Relaxed crystal structures

IrSn4 (P3121), relaxed in r2SCAN:
{"group": "P3_121", "cell": {"a": 6.848, "c": 8.618}, "sites": [["Ir", "3a", 0.3117, 0, "1/3"], ["Sn", "3b", 0.0842, 0, "5/6"], ["Sn", "3b", 0.629, 0, "5/6"], ["Sn", "6c", 0.234, 0.4951, 0.9345]]}

InSn7 (P-43m), relaxed in r2SCAN:
{"group": "P-43m", "cell": {"a": 6.563}, "sites": [["In", "1a", 0, 0, 0], ["Sn", "3c", 0, 0.5, 0.5], ["Sn", "4e", 0.248, 0.248, 0.248]]}

InSn3Ge4 (P-43m), relaxed in r2SCAN:
{"group": "P-43m", "cell": {"a": 6.131}, "sites": [["In", "1a", 0, 0, 0], ["Sn", "3c", 0, 0.5, 0.5], ["Ge", "4e", 0.2486, 0.2486, 0.2486]]}

GaSn8Ge (I-4), relaxed in r2SCAN:
{"group": "I-4", "cell": {"a": 10.113, "c": 6.375}, "sites": [["Ga", "2a", 0, 0, 0], ["Ge", "2c", 0, 0.5, 0.25], ["Sn", "8g", 0.1934, 0.0957, 0.2355], ["Sn", "8g", 0.4048, 0.1949, 0.9886]]}

GaSn8Ge (P1), relaxed in r2SCAN:
{"group": "P1", "cell": {"a": 7.823, "b": 7.817, "c": 6.385, "alpha": 114.09, "beta": 114.12, "gamma": 80.47}, "sites": [["Ga", "1a", 0.009, 0.005, 0.012], ["Sn", "1a", 0.102, 0.309, 0.4289], ["Sn", "1a", 0.1968, 0.627, 0.3892], ["Sn", "1a", 0.2949, 0.9236, 0.8631], ["Sn", "1a", 0.41, 0.2173, 0.7982], ["Sn", "1a", 0.5154, 0.5254, 0.2583], ["Sn", "1a", 0.6281, 0.8222, 0.1952], ["Sn", "1a", 0.7315, 0.1123, 0.6749], ["Sn", "1a", 0.8195, 0.4313, 0.6306], ["Ge", "1a", 0.9179, 0.734, 0.0514]]}

GaSn8Ge (I-4), relaxed in r2SCAN:
{"group": "I-4", "cell": {"a": 12.773, "c": 3.153}, "sites": [["Ga", "2a", 0, 0, 0], ["Ge", "2c", 0, 0.5, 0.25], ["Sn", "8g", 0.1898, 0.0964, 0.2523], ["Sn", "8g", 0.4005, 0.1899, 0.0015]]}
